Relaxed structures: Fm-3m NaH(100) on P4/nmm BaHCl(001)

8 cells of NaH(100) on 5 of BaHCl(001), with [010] along [120]; the film is strained by +2.6% and +2.6% in the plane and −0.8% along its normal. The learned potential PET-MAD placed the film on the substrate, for up to three pairs of terminations. DFT then relaxed up to 6 Å on each side of the interface, with the rest of the substrate held and the rest of the film rigid, and the same atoms of each slab alone.

The interface (30 Ba, 30 Cl, 94 H and 64 Na atoms), relaxed in r2SCAN+rVV10:
218
Lattice="4.369 8.7381 0 -8.7381 4.369 0 0 0 51.84" pbc="T T F"
Cl -6.553 4.371 6.624
Cl -2.184 4.371 6.624
Cl 2.185 4.371 6.624
Cl -2.184 8.74 6.624
Cl 2.185 8.74 6.624
Ba -4.367 2.184 7.662
Ba 0.002 2.184 7.662
Ba -4.367 6.553 7.662
Ba 0.003 6.553 7.662
Ba -4.367 10.922 7.662
H -2.189 2.182 9.156
H -4.37 4.366 9.156
H -0.001 4.366 9.156
H -6.558 6.551 9.156
H -2.189 6.552 9.156
H 2.18 6.552 9.156
H -4.37 8.735 9.156
H -0.001 8.735 9.156
H 4.368 8.735 9.156
H -2.189 10.921 9.156
Ba -6.557 4.371 10.643
Ba -2.188 4.371 10.643
Ba 2.181 4.371 10.643
Ba -2.188 8.74 10.643
Ba 2.181 8.74 10.643
Cl -4.369 2.184 11.636
Cl 0 2.185 11.636
Cl -4.369 6.554 11.636
Cl 0 6.554 11.636
Cl -4.369 10.923 11.636
Cl -6.554 4.369 13.838
Cl -2.184 4.369 13.838
Cl 2.184 4.369 13.838
Cl -2.185 8.738 13.838
Cl 2.184 8.738 13.838
Ba -4.369 2.184 14.834
Ba 0 2.185 14.834
Ba -4.369 6.554 14.834
Ba 0 6.554 14.834
Ba -4.369 10.923 14.834
H 0 0 16.331
H -2.184 2.184 16.331
H -4.369 4.369 16.331
H 0 4.369 16.331
H -6.554 6.554 16.331
H -2.184 6.554 16.331
H 2.184 6.554 16.331
H -4.369 8.738 16.331
H 0 8.738 16.331
H -2.185 10.923 16.331
Ba -6.554 4.369 17.828
Ba -2.184 4.369 17.828
Ba 2.184 4.369 17.828
Ba -2.185 8.738 17.828
Ba 2.184 8.738 17.828
Cl -4.369 2.184 18.823
Cl 0 2.185 18.823
Cl -4.369 6.554 18.823
Cl 0 6.554 18.823
Cl -4.369 10.923 18.823
Cl -6.554 4.369 21.026
Cl -2.184 4.369 21.026
Cl 2.184 4.369 21.026
Cl -2.185 8.738 21.026
Cl 2.184 8.738 21.026
Ba -4.354 2.176 22.027
Ba -0.013 2.192 22.026
Ba -4.365 6.544 22.012
Ba 0.001 6.554 22.017
Ba -4.372 10.931 22.011
H 0 0.003 23.499
H -2.183 2.185 23.517
H -4.365 4.365 23.499
H -0.013 4.388 23.504
H -2.187 6.535 23.516
H -6.553 6.565 23.476
H 2.189 6.572 23.515
H -4.367 8.737 23.495
H 0.014 8.718 23.503
H -2.183 10.909 23.476
Ba -6.551 4.367 24.943
Ba 2.173 4.388 24.944
Ba -2.169 8.718 24.945
Ba -2.21 4.35 25.057
Ba 2.214 8.758 25.055
Cl 0.024 2.227 25.865
Cl -0.019 10.881 25.86
Cl -4.434 6.532 25.952
Cl 0.002 6.555 25.998
Cl -4.302 10.941 25.952
H -2.568 4.04 28.204
H 2.582 9.103 28.212
Na 0.423 10.385 28.548
Na -0.402 2.774 28.552
H 0.713 4.833 28.741
Na -4.839 5.068 28.653
H -7.018 5.968 28.723
Na -1.59 6.163 28.665
Na 1.604 6.99 28.67
H -0.7 8.323 28.73
H -1.708 11.572 28.709
Na -3.892 12.465 28.66
H -3.751 7.215 28.942
Na -5.902 8.159 28.904
Na -2.823 9.376 28.898
H -4.972 10.317 28.951
H -0.586 2.717 30.977
Na -2.694 3.859 31.037
Na 2.705 9.303 31.038
H 0.597 10.444 30.973
H -4.852 4.917 31.062
Na 0.56 4.916 31.071
Na -7.099 5.992 31.056
H -1.597 5.999 31.063
H 1.608 7.163 31.067
Na -0.548 8.243 31.066
Na -1.624 11.537 31.054
H -3.872 12.614 31.063
Na -3.787 7.122 31.153
H -6.021 8.176 31.176
H -2.701 9.355 31.172
Na -4.939 10.415 31.156
Na -0.54 2.758 33.447
H -2.724 3.85 33.447
Na -4.909 4.942 33.447
H 0.552 4.942 33.447
H -7.093 6.035 33.447
Na -1.632 6.035 33.447
H -3.817 7.127 33.447
Na 1.645 7.127 33.447
Na -6.001 8.219 33.447
H -0.54 8.219 33.447
Na -2.724 9.312 33.447
H 2.737 9.312 33.447
H -4.909 10.404 33.447
Na 0.552 10.404 33.447
H -1.632 11.496 33.447
Na -3.817 12.588 33.447
H -0.54 2.758 35.808
Na -2.724 3.85 35.808
H -4.909 4.942 35.808
Na 0.552 4.942 35.808
Na -7.093 6.035 35.808
H -1.632 6.035 35.808
Na -3.817 7.127 35.808
H 1.645 7.127 35.808
H -6.001 8.219 35.808
Na -0.54 8.219 35.808
H -2.724 9.312 35.808
Na 2.737 9.312 35.808
Na -4.909 10.404 35.808
H 0.552 10.404 35.808
Na -1.632 11.496 35.808
H -3.817 12.588 35.808
Na -0.54 2.758 38.169
H -2.724 3.85 38.169
Na -4.909 4.942 38.169
H 0.552 4.942 38.169
H -7.093 6.035 38.169
Na -1.632 6.035 38.169
H -3.817 7.127 38.169
Na 1.645 7.127 38.169
Na -6.001 8.219 38.169
H -0.54 8.219 38.169
Na -2.724 9.312 38.169
H 2.737 9.312 38.169
H -4.909 10.404 38.169
Na 0.552 10.404 38.169
H -1.632 11.496 38.169
Na -3.817 12.588 38.169
H -0.54 2.758 40.531
Na -2.724 3.85 40.531
H -4.909 4.942 40.531
Na 0.552 4.942 40.531
Na -7.093 6.035 40.531
H -1.632 6.035 40.531
Na -3.817 7.127 40.531
H 1.645 7.127 40.531
H -6.001 8.219 40.531
Na -0.54 8.219 40.531
H -2.724 9.312 40.531
Na 2.737 9.312 40.531
Na -4.909 10.404 40.531
H 0.552 10.404 40.531
Na -1.632 11.496 40.531
H -3.817 12.588 40.531
Na -0.53 2.766 42.886
H -2.725 3.855 42.883
H 0.551 4.947 42.883
Na -4.899 4.951 42.886
H -7.094 6.039 42.883
Na -1.622 6.043 42.886
H -3.818 7.131 42.883
Na 1.655 7.135 42.886
Na -5.991 8.227 42.886
H -0.541 8.224 42.883
Na -2.714 9.32 42.886
H 2.736 9.316 42.883
H -4.91 10.408 42.883
Na 0.563 10.412 42.886
H -1.633 11.501 42.883
Na -3.806 12.596 42.886
Na -2.723 3.852 45.234
Na 0.554 4.945 45.234
Na -7.092 6.037 45.234
Na -3.815 7.129 45.234
Na -0.538 8.221 45.234
Na 2.739 9.314 45.234
Na -4.907 10.406 45.234
Na -1.63 11.498 45.234
H -0.544 2.761 45.259
H -4.913 4.946 45.259
H -1.636 6.038 45.259
H 1.641 7.13 45.259
H -6.005 8.223 45.259
H -2.728 9.315 45.259
H 0.548 10.407 45.259
H -3.821 12.592 45.259

The strained slab of Fm-3m NaH(100) alone (64 H and 64 Na atoms), relaxed in r2SCAN+rVV10:
128
Lattice="4.369 8.7381 0 -8.7381 4.369 0 0 0 30.24" pbc="T T F"
Na -0.534 2.762 6.878
H -2.73 3.859 6.858
Na -4.907 4.949 6.88
H 0.55 4.947 6.863
H -7.091 6.039 6.86
Na -1.63 6.045 6.881
H -3.817 7.133 6.858
Na 1.651 7.119 6.88
Na -5.983 8.217 6.883
H -0.543 8.223 6.862
Na -2.733 9.315 6.882
H 2.738 9.311 6.851
H -4.912 10.406 6.855
Na 0.558 10.402 6.877
H -1.639 11.501 6.862
Na -3.811 12.585 6.879
H -0.541 2.76 9.233
Na -2.72 3.847 9.23
H -4.909 4.947 9.233
Na 0.554 4.94 9.232
Na -7.095 6.03 9.232
H -1.633 6.039 9.234
Na -3.815 7.125 9.235
H 1.642 7.129 9.233
H -6 8.22 9.232
Na -0.538 8.219 9.232
H -2.729 9.317 9.231
Na 2.736 9.313 9.229
Na -4.905 10.406 9.234
H 0.55 10.409 9.233
Na -1.625 11.499 9.232
H -3.82 12.59 9.233
Na -0.54 2.756 11.577
H -2.724 3.848 11.577
Na -4.909 4.94 11.577
H 0.553 4.94 11.577
H -7.093 6.033 11.577
Na -1.632 6.033 11.577
H -3.816 7.125 11.577
Na 1.645 7.125 11.577
Na -6.001 8.217 11.577
H -0.54 8.217 11.577
Na -2.724 9.309 11.577
H 2.737 9.309 11.577
H -4.909 10.402 11.577
Na 0.553 10.402 11.577
H -1.632 11.494 11.577
Na -3.816 12.586 11.577
H -0.54 2.756 13.938
Na -2.724 3.848 13.938
H -4.909 4.94 13.938
Na 0.553 4.94 13.938
Na -7.093 6.033 13.938
H -1.632 6.033 13.938
Na -3.816 7.125 13.938
H 1.645 7.125 13.938
H -6.001 8.217 13.938
Na -0.54 8.217 13.938
H -2.724 9.309 13.938
Na 2.737 9.309 13.938
Na -4.909 10.402 13.938
H 0.553 10.402 13.938
Na -1.632 11.494 13.938
H -3.816 12.586 13.938
Na -0.54 2.756 16.299
H -2.724 3.848 16.299
Na -4.909 4.94 16.299
H 0.553 4.94 16.299
H -7.093 6.033 16.299
Na -1.632 6.033 16.299
H -3.816 7.125 16.299
Na 1.645 7.125 16.299
Na -6.001 8.217 16.299
H -0.54 8.217 16.299
Na -2.724 9.309 16.299
H 2.737 9.309 16.299
H -4.909 10.402 16.299
Na 0.553 10.402 16.299
H -1.632 11.494 16.299
Na -3.816 12.586 16.299
H -0.54 2.756 18.66
Na -2.724 3.848 18.66
H -4.909 4.94 18.66
Na 0.553 4.94 18.66
Na -7.093 6.033 18.66
H -1.632 6.033 18.66
Na -3.816 7.125 18.66
H 1.645 7.125 18.66
H -6.001 8.217 18.66
Na -0.54 8.217 18.66
H -2.724 9.309 18.66
Na 2.737 9.309 18.66
Na -4.909 10.402 18.66
H 0.553 10.402 18.66
Na -1.632 11.494 18.66
H -3.816 12.586 18.66
Na -0.529 2.764 21.016
H -2.725 3.853 21.013
Na -4.898 4.949 21.016
H 0.552 4.945 21.013
H -7.094 6.037 21.013
Na -1.621 6.041 21.016
H -3.817 7.129 21.013
Na 1.655 7.133 21.016
Na -5.99 8.225 21.016
H -0.54 8.222 21.013
Na -2.714 9.318 21.016
H 2.736 9.314 21.013
H -4.91 10.406 21.013
Na 0.563 10.41 21.016
H -1.633 11.498 21.013
Na -3.806 12.594 21.016
H -0.544 2.759 23.389
Na -2.723 3.85 23.364
H -4.913 4.944 23.389
Na 0.554 4.942 23.364
Na -7.091 6.035 23.364
H -1.636 6.036 23.389
Na -3.815 7.127 23.364
H 1.641 7.128 23.389
H -6.005 8.221 23.389
Na -0.538 8.219 23.364
H -2.728 9.313 23.389
Na 2.739 9.312 23.364
Na -4.907 10.404 23.364
H 0.549 10.405 23.389
Na -1.63 11.496 23.364
H -3.821 12.59 23.389
